Relaxed structures from a DFT study of B on Si's site at the 30° Shockley partial in Si (Fd-3m)

They can include metastable forms and reference structures, such as a clean host or a free molecule. Learned potentials proposed many of the starting structures, and made any amorphous part.

The defect in the perfect supercell (BSi575), relaxed in r2SCAN:
576
Lattice="20.0042 -18.8602 0 20.0042 18.8602 0 0 0 15.3993" pbc="T T T"
Si 20.004 -16.504 -0.001
Si 22.227 -15.716 -0.001
Si 15.56 -13.365 -0.001
Si 22.231 -13.358 -0.001
Si 17.782 -12.577 0
Si 24.454 -12.569 -0.001
Si 11.114 -10.219 0
Si 17.784 -10.217 0
Si 13.337 -9.433 0
Si 20.007 -9.43 0
Si 13.337 -7.073 0
Si 20.011 -7.071 0
Si 8.889 -6.288 0
Si 15.56 -6.287 0.001
Si 22.236 -6.288 -0.001
Si 8.89 -3.929 0
Si 15.56 -3.927 0
Si 22.233 -3.929 0
Si 28.912 -3.941 0.001
Si 4.442 -3.144 0
Si 11.113 -3.143 0
Si 17.783 -3.141 0.001
Si 24.456 -3.147 -0.001
Si 4.445 -0.785 -0.001
Si 11.113 -0.783 0
Si 17.782 -0.782 0
Si 24.454 -0.789 -0.001
Si 6.667 0.002 0
Si 13.335 0.003 0.001
Si 20.005 0.001 0.001
Si 6.669 2.361 -0.001
Si 13.335 2.363 0
Si 20.003 2.36 0
Si 26.674 2.352 -0.001
Si 8.89 3.15 -0.001
Si 22.227 3.144 0
Si 28.899 3.133 -0.001
Si 35.561 3.135 -0.001
Si 15.556 3.152 0.001
Si 15.553 5.512 -0.002
Si 22.225 5.502 0
Si 28.896 5.494 0
Si 17.777 6.294 0
Si 24.448 6.285 0
Si 31.118 6.282 0
Si 24.447 8.644 -0.001
Si 19.996 9.432 0
Si 26.671 9.427 0
Si 26.669 11.786 0
Si 22.219 12.573 0.001
Si 22.224 14.931 -0.001
Si 20 18.858 -0.001
Si 18.892 -15.719 1.924
Si 18.896 -13.36 1.924
Si 25.564 -13.356 1.924
Si 14.448 -12.578 1.924
Si 21.118 -12.573 1.924
Si 14.449 -10.219 1.924
Si 21.122 -10.214 1.924
Si 27.792 -10.21 1.922
Si 16.672 -9.432 1.925
Si 23.346 -9.429 1.923
Si 10.001 -7.074 1.925
Si 16.674 -7.072 1.925
Si 23.36 -7.071 1.918
Si 30.016 -7.06 1.914
Si 12.225 -6.288 1.926
Si 18.897 -6.286 1.925
Si 25.59 -6.29 1.91
Si 32.243 -6.298 1.854
Si 5.555 -3.93 1.925
Si 12.225 -3.928 1.925
Si 18.895 -3.927 1.925
Si 25.57 -3.932 1.923
Si 32.222 -3.941 1.912
Si 27.793 -3.152 1.92
Si 34.446 -3.155 1.916
Si 7.777 -3.143 1.925
Si 14.448 -3.142 1.926
Si 21.119 -3.144 1.925
Si 1.108 -0.787 1.923
Si 7.779 -0.784 1.924
Si 14.447 -0.782 1.925
Si 21.117 -0.785 1.925
Si 27.79 -0.794 1.922
Si 34.451 -0.796 1.921
Si 3.331 -0.001 1.924
Si 10.001 0.003 1.925
Si 16.669 0.005 1.926
Si 23.341 -0.002 1.925
Si 30.019 -0.029 1.91
Si 36.671 -0.005 1.923
Si 30.012 2.336 1.918
Si 3.334 2.358 1.924
Si 10.002 2.363 1.924
Si 16.668 2.365 1.925
Si 23.339 2.357 1.925
Si 36.675 2.353 1.924
Si 5.556 3.145 1.925
Si 18.891 3.147 1.925
Si 25.562 3.14 1.924
Si 32.23 3.134 1.923
Si 12.224 3.151 1.925
Si 12.223 5.512 1.921
Si 18.888 5.506 1.924
Si 25.56 5.499 1.924
Si 32.23 5.494 1.924
Si 7.781 6.292 1.924
Si 14.437 6.317 1.914
Si 21.112 6.289 1.925
Si 27.784 6.281 1.925
Si 21.11 8.647 1.924
Si 27.783 8.641 1.925
Si 14.427 8.685 1.898
Si 10.008 9.439 1.917
Si 16.657 9.439 1.921
Si 23.334 9.43 1.925
Si 30.006 9.427 1.925
Si 16.628 11.795 1.898
Si 23.332 11.788 1.924
Si 18.862 12.573 1.913
Si 25.556 12.572 1.926
Si 18.885 14.93 1.92
Si 21.109 15.714 1.924
Si 20.004 -16.503 3.849
Si 22.227 -15.717 3.85
Si 15.561 -13.362 3.849
Si 22.229 -13.358 3.85
Si 17.783 -12.575 3.85
Si 24.451 -12.572 3.85
Si 11.114 -10.219 3.849
Si 17.785 -10.216 3.849
Si 24.455 -10.214 3.849
Si 13.337 -9.433 3.85
Si 20.009 -9.43 3.85
Si 26.678 -9.429 3.848
Si 13.338 -7.073 3.85
Si 20.014 -7.071 3.847
Si 26.682 -7.071 3.848
Si 22.24 -6.288 3.845
Si 28.904 -6.289 3.845
Si 8.889 -3.929 3.85
Si 22.232 -3.929 3.849
Si 28.899 -3.931 3.849
Si 35.557 -3.93 3.845
Si 31.123 -3.154 3.844
Si 4.441 -3.145 3.85
Si 24.456 -3.147 3.848
Si 4.443 -0.786 3.849
Si 11.113 -0.783 3.85
Si 24.454 -0.789 3.848
Si 31.12 -0.796 3.847
Si 37.784 -0.788 3.848
Si 6.666 0 3.85
Si 26.678 -0.006 3.847
Si 33.342 -0.008 3.847
Si 6.668 2.359 3.849
Si 13.334 2.365 3.849
Si 26.675 2.353 3.848
Si 33.342 2.351 3.848
Si 8.89 3.147 3.85
Si 28.9 3.129 3.845
Si 35.564 3.139 3.849
Si 15.554 3.159 3.847
Si 8.891 5.506 3.849
Si 15.549 5.521 3.842
Si 28.898 5.491 3.847
Si 11.113 6.294 3.849
Si 17.775 6.294 3.848
Si 31.119 6.281 3.849
Si 24.446 8.644 3.85
Si 11.113 8.653 3.845
Si 17.771 8.653 3.845
Si 13.334 9.44 3.845
Si 19.995 9.433 3.848
Si 13.326 11.796 3.819
Si 19.983 11.791 3.841
Si 15.549 12.571 3.845
Si 22.211 12.572 3.846
Si 22.221 14.931 3.848
Si 17.775 15.714 3.848
Si 20.002 18.858 3.849
Si 8.887 -6.288 3.851
Si 15.562 -6.287 3.851
Si 15.561 -3.927 3.85
Si 11.112 -3.142 3.85
Si 17.783 -3.14 3.851
Si 17.781 -0.78 3.851
Si 13.335 0.005 3.85
Si 20.005 0.002 3.851
Si 20.003 2.361 3.85
Si 22.227 3.144 3.851
Si 22.224 5.502 3.85
Si 24.448 6.285 3.85
Si 26.67 9.426 3.851
Si 26.668 11.786 3.851
Si 18.893 -15.718 5.775
Si 18.895 -13.36 5.775
Si 25.563 -13.357 5.775
Si 14.449 -12.577 5.775
Si 21.117 -12.573 5.775
Si 14.45 -10.217 5.774
Si 21.12 -10.215 5.775
Si 27.787 -10.212 5.775
Si 16.673 -9.431 5.775
Si 23.343 -9.43 5.775
Si 10.001 -7.074 5.774
Si 16.677 -7.072 5.775
Si 23.346 -7.071 5.775
Si 30.01 -7.069 5.774
Si 12.225 -6.288 5.775
Si 18.902 -6.286 5.775
Si 25.569 -6.289 5.775
Si 32.233 -6.29 5.775
Si 5.553 -3.93 5.774
Si 12.225 -3.928 5.774
Si 18.897 -3.927 5.775
Si 25.566 -3.931 5.775
Si 32.228 -3.933 5.774
Si 7.776 -3.144 5.775
Si 14.448 -3.141 5.775
Si 21.12 -3.144 5.775
Si 27.788 -3.148 5.775
Si 34.45 -3.149 5.775
Si 1.109 -0.787 5.774
Si 7.778 -0.785 5.774
Si 14.447 -0.781 5.775
Si 21.119 -0.785 5.775
Si 27.787 -0.79 5.774
Si 34.452 -0.79 5.774
Si 3.332 -0.001 5.775
Si 10 0.002 5.775
Si 16.668 0.01 5.775
Si 23.343 -0.003 5.775
Si 30.011 -0.009 5.775
Si 36.673 -0.003 5.775
Si 30.009 2.349 5.774
Si 3.334 2.358 5.774
Si 10.001 2.362 5.775
Si 16.664 2.372 5.775
Si 23.34 2.356 5.774
Si 36.675 2.355 5.774
Si 5.556 3.144 5.775
Si 12.223 3.149 5.775
Si 18.89 3.149 5.775
Si 25.564 3.139 5.775
Si 32.231 3.137 5.775
Si 12.222 5.509 5.775
Si 18.886 5.508 5.774
Si 25.561 5.498 5.774
Si 32.231 5.496 5.774
Si 7.78 6.289 5.775
Si 14.443 6.298 5.775
Si 21.11 6.29 5.775
Si 27.786 6.277 5.775
Si 21.107 8.649 5.774
Si 27.784 8.638 5.774
Si 14.44 8.657 5.775
Si 10.005 9.433 5.775
Si 16.664 9.434 5.775
Si 23.332 9.43 5.775
Si 30.006 9.426 5.775
Si 16.657 11.792 5.775
Si 23.323 11.788 5.774
Si 18.881 12.573 5.775
Si 25.55 12.571 5.775
Si 18.887 14.931 5.774
Si 21.11 15.715 5.775
Si 20.004 -16.503 7.7
Si 22.227 -15.717 7.7
Si 15.561 -13.362 7.7
Si 22.229 -13.358 7.7
Si 17.783 -12.575 7.7
Si 24.451 -12.572 7.701
Si 11.114 -10.219 7.699
Si 17.786 -10.216 7.7
Si 24.455 -10.214 7.701
Si 13.337 -9.433 7.7
Si 20.009 -9.43 7.701
Si 26.678 -9.429 7.702
Si 13.338 -7.073 7.699
Si 20.015 -7.071 7.702
Si 26.682 -7.07 7.702
Si 8.887 -6.288 7.699
Si 15.562 -6.287 7.7
Si 22.24 -6.288 7.705
Si 28.904 -6.289 7.705
Si 8.889 -3.929 7.699
Si 15.56 -3.927 7.699
Si 22.233 -3.929 7.701
Si 28.899 -3.931 7.7
Si 35.557 -3.93 7.704
Si 31.123 -3.154 7.705
Si 4.441 -3.145 7.7
Si 11.112 -3.142 7.7
Si 17.783 -3.14 7.7
Si 24.456 -3.147 7.702
Si 4.443 -0.786 7.7
Si 11.113 -0.782 7.7
Si 17.781 -0.78 7.698
Si 24.454 -0.789 7.7
Si 31.12 -0.796 7.701
Si 37.784 -0.788 7.7
Si 6.666 0.001 7.7
Si 13.335 0.005 7.7
Si 20.005 0.002 7.7
Si 26.678 -0.006 7.702
Si 33.342 -0.008 7.702
Si 6.668 2.36 7.7
Si 13.334 2.365 7.7
Si 20.003 2.361 7.699
Si 26.675 2.353 7.7
Si 33.342 2.352 7.7
Si 8.89 3.147 7.7
Si 22.227 3.144 7.699
Si 28.901 3.129 7.705
Si 35.564 3.139 7.7
Si 15.554 3.159 7.704
Si 8.891 5.506 7.701
Si 15.549 5.522 7.708
Si 22.224 5.502 7.699
Si 28.898 5.491 7.702
Si 11.113 6.294 7.702
Si 17.775 6.294 7.702
Si 24.448 6.285 7.699
Si 31.119 6.281 7.7
Si 24.446 8.644 7.699
Si 11.112 8.653 7.705
Si 17.771 8.653 7.704
Si 13.334 9.44 7.706
Si 19.995 9.433 7.702
Si 26.67 9.426 7.699
Si 13.325 11.797 7.731
Si 19.983 11.791 7.707
Si 26.668 11.786 7.698
Si 15.548 12.571 7.706
Si 22.211 12.572 7.703
Si 22.221 14.931 7.7
Si 17.775 15.714 7.701
Si 20.002 18.858 7.7
Si 18.892 -15.719 9.626
Si 18.896 -13.36 9.625
Si 25.564 -13.356 9.626
Si 14.448 -12.578 9.626
Si 21.118 -12.573 9.626
Si 14.449 -10.218 9.625
Si 21.122 -10.214 9.626
Si 27.792 -10.209 9.628
Si 10.001 -9.433 9.624
Si 16.672 -9.432 9.625
Si 23.346 -9.429 9.628
Si 10.001 -7.073 9.623
Si 16.674 -7.072 9.625
Si 23.36 -7.07 9.631
Si 30.015 -7.06 9.635
Si 12.225 -6.288 9.624
Si 18.897 -6.286 9.625
Si 25.59 -6.29 9.641
Si 5.555 -3.929 9.624
Si 12.225 -3.928 9.624
Si 18.895 -3.927 9.624
Si 25.571 -3.932 9.627
Si 32.222 -3.941 9.635
Si 27.793 -3.152 9.631
Si 34.446 -3.155 9.634
Si 7.777 -3.143 9.624
Si 14.448 -3.142 9.625
Si 21.119 -3.144 9.626
Si 1.108 -0.787 9.625
Si 7.779 -0.784 9.624
Si 14.447 -0.782 9.624
Si 21.117 -0.785 9.624
Si 27.79 -0.794 9.626
Si 34.451 -0.795 9.627
Si 3.331 -0.001 9.625
Si 10.001 0.004 9.625
Si 16.669 0.005 9.625
Si 23.341 -0.002 9.625
Si 30.019 -0.029 9.64
Si 36.671 -0.005 9.626
Si 30.012 2.336 9.63
Si 3.334 2.358 9.625
Si 10.002 2.364 9.626
Si 16.668 2.365 9.625
Si 23.339 2.357 9.624
Si 36.675 2.354 9.625
Si 5.556 3.145 9.626
Si 18.891 3.148 9.625
Si 25.562 3.14 9.625
Si 32.23 3.134 9.627
Si 12.224 3.151 9.626
Si 12.223 5.512 9.628
Si 18.889 5.506 9.625
Si 25.56 5.499 9.624
Si 32.23 5.494 9.625
Si 7.781 6.292 9.627
Si 14.437 6.318 9.637
Si 21.112 6.289 9.625
Si 27.784 6.281 9.625
Si 21.11 8.647 9.625
Si 27.783 8.641 9.624
Si 10.008 9.44 9.634
Si 16.658 9.439 9.629
Si 23.334 9.43 9.625
Si 23.332 11.788 9.624
Si 18.861 12.573 9.636
Si 25.556 12.572 9.624
Si 18.885 14.93 9.627
Si 21.109 15.714 9.625
Si 32.242 -6.297 9.697
Si 14.427 8.685 9.652
Si 16.627 11.795 9.651
Si 20.004 -16.504 11.55
Si 11.114 -10.219 11.549
Si 17.784 -10.217 11.55
Si 13.337 -9.432 11.55
Si 13.337 -7.073 11.549
Si 20.011 -7.071 11.549
Si 8.889 -6.288 11.549
Si 15.56 -6.287 11.55
Si 8.89 -3.929 11.549
Si 15.56 -3.927 11.549
Si 22.233 -3.929 11.55
Si 28.913 -3.941 11.549
Si 4.442 -3.144 11.549
Si 11.113 -3.143 11.549
Si 4.445 -0.785 11.549
Si 11.113 -0.783 11.549
Si 17.782 -0.782 11.549
Si 24.453 -0.788 11.549
Si 6.667 0.002 11.55
Si 13.335 0.003 11.55
Si 20.005 0.002 11.55
Si 6.669 2.362 11.55
Si 13.335 2.363 11.55
Si 20.003 2.36 11.549
Si 26.674 2.352 11.549
Si 22.227 3.144 11.55
Si 15.556 3.152 11.55
Si 22.225 5.502 11.549
Si 28.896 5.494 11.549
Si 24.448 6.285 11.549
Si 31.118 6.282 11.55
Si 24.447 8.644 11.549
Si 26.671 9.427 11.549
Si 26.669 11.786 11.549
Si 22.218 12.573 11.549
Si 22.224 14.932 11.549
Si 22.227 -15.716 11.55
Si 15.56 -13.365 11.55
Si 22.231 -13.358 11.55
Si 17.782 -12.577 11.55
Si 24.454 -12.569 11.551
Si 24.46 -10.211 11.551
Si 20.007 -9.43 11.55
Si 26.683 -9.424 11.555
Si 26.721 -7.067 11.567
Si 22.236 -6.288 11.551
Si 28.961 -6.298 11.6
Si 35.556 -3.939 11.561
Si 31.149 -3.205 11.6
Si 17.783 -3.141 11.55
Si 24.456 -3.147 11.552
Si 31.13 -0.834 11.567
Si 37.782 -0.792 11.551
Si 26.677 -0.007 11.551
Si 33.338 -0.015 11.554
Si 33.341 2.345 11.551
Si 8.89 3.15 11.551
Si 28.898 3.133 11.55
Si 35.561 3.135 11.551
Si 8.895 5.51 11.551
Si 15.553 5.513 11.551
Si 11.114 6.299 11.552
Si 17.777 6.294 11.55
Si 11.121 8.659 11.562
Si 17.772 8.653 11.553
Si 19.996 9.433 11.55
Si 13.318 9.507 11.578
Si 19.994 11.791 11.551
Si 15.482 12.564 11.578
Si 17.772 15.711 11.551
Si 20 18.858 11.551
Si 13.207 11.883 11.77
Si 18.886 -15.726 13.475
Si 18.892 -13.366 13.474
Si 25.575 -13.344 13.474
Si 14.448 -12.578 13.475
Si 21.115 -12.576 13.475
Si 14.449 -10.218 13.474
Si 21.119 -10.217 13.474
Si 27.82 -10.179 13.475
Si 10.002 -9.433 13.475
Si 16.672 -9.431 13.475
Si 23.342 -9.43 13.475
Si 30.04 -9.356 13.475
Si 10.001 -7.074 13.474
Si 16.674 -7.072 13.474
Si 23.351 -7.072 13.474
Si 30.267 -6.98 13.474
Si 12.225 -6.288 13.475
Si 18.897 -6.286 13.475
Si 25.576 -6.291 13.475
B 32.229 -6.289 13.476
Si 32.231 -4.204 13.473
Si 5.555 -3.929 13.474
Si 12.225 -3.928 13.474
Si 18.895 -3.927 13.474
Si 25.573 -3.932 13.474
Si 27.798 -3.156 13.475
Si 34.393 -3.203 13.474
Si 7.777 -3.144 13.474
Si 14.448 -3.142 13.475
Si 21.119 -3.144 13.475
Si 1.112 -0.784 13.474
Si 7.779 -0.784 13.474
Si 14.447 -0.782 13.474
Si 21.117 -0.785 13.474
Si 27.79 -0.796 13.474
Si 34.432 -0.832 13.474
Si 3.334 0.003 13.474
Si 10.001 0.002 13.475
Si 16.669 0.005 13.475
Si 23.341 -0.002 13.475
Si 30.014 -0.017 13.475
Si 36.655 -0.025 13.475
Si 30.01 2.344 13.474
Si 36.667 2.339 13.474
Si 3.339 2.363 13.474
Si 10.002 2.362 13.474
Si 16.667 2.365 13.474
Si 23.339 2.357 13.474
Si 12.223 3.149 13.475
Si 18.891 3.147 13.475
Si 25.562 3.14 13.474
Si 32.23 3.136 13.474
Si 5.562 3.154 13.475
Si 12.224 5.508 13.474
Si 18.889 5.506 13.474
Si 25.561 5.498 13.474
Si 32.23 5.496 13.474
Si 7.794 6.314 13.475
Si 14.443 6.301 13.475
Si 21.113 6.289 13.475
Si 27.784 6.281 13.474
Si 21.11 8.647 13.474
Si 27.783 8.641 13.474
Si 14.43 8.66 13.475
Si 16.656 9.441 13.475
Si 23.334 9.43 13.474
Si 16.653 11.802 13.474
Si 23.332 11.788 13.474
Si 18.88 12.574 13.475
Si 25.556 12.572 13.474
Si 18.89 14.932 13.474
Si 21.112 15.717 13.474
Si 13.207 11.882 15.179
Si 28.961 -6.298 15.35
Si 31.149 -3.205 15.349
Si 24.46 -10.211 15.397
Si 26.683 -9.424 15.395
Si 26.721 -7.067 15.382
Si 35.555 -3.939 15.386
Si 31.13 -0.834 15.381
Si 37.782 -0.792 15.397
Si 26.677 -0.007 15.398
Si 33.338 -0.016 15.394
Si 33.341 2.345 15.397
Si 8.895 5.51 15.398
Si 11.113 6.299 15.398
Si 11.121 8.659 15.387
Si 17.772 8.653 15.396
Si 13.318 9.506 15.373
Si 19.994 11.791 15.397
Si 15.481 12.564 15.372
Si 17.771 15.711 15.397
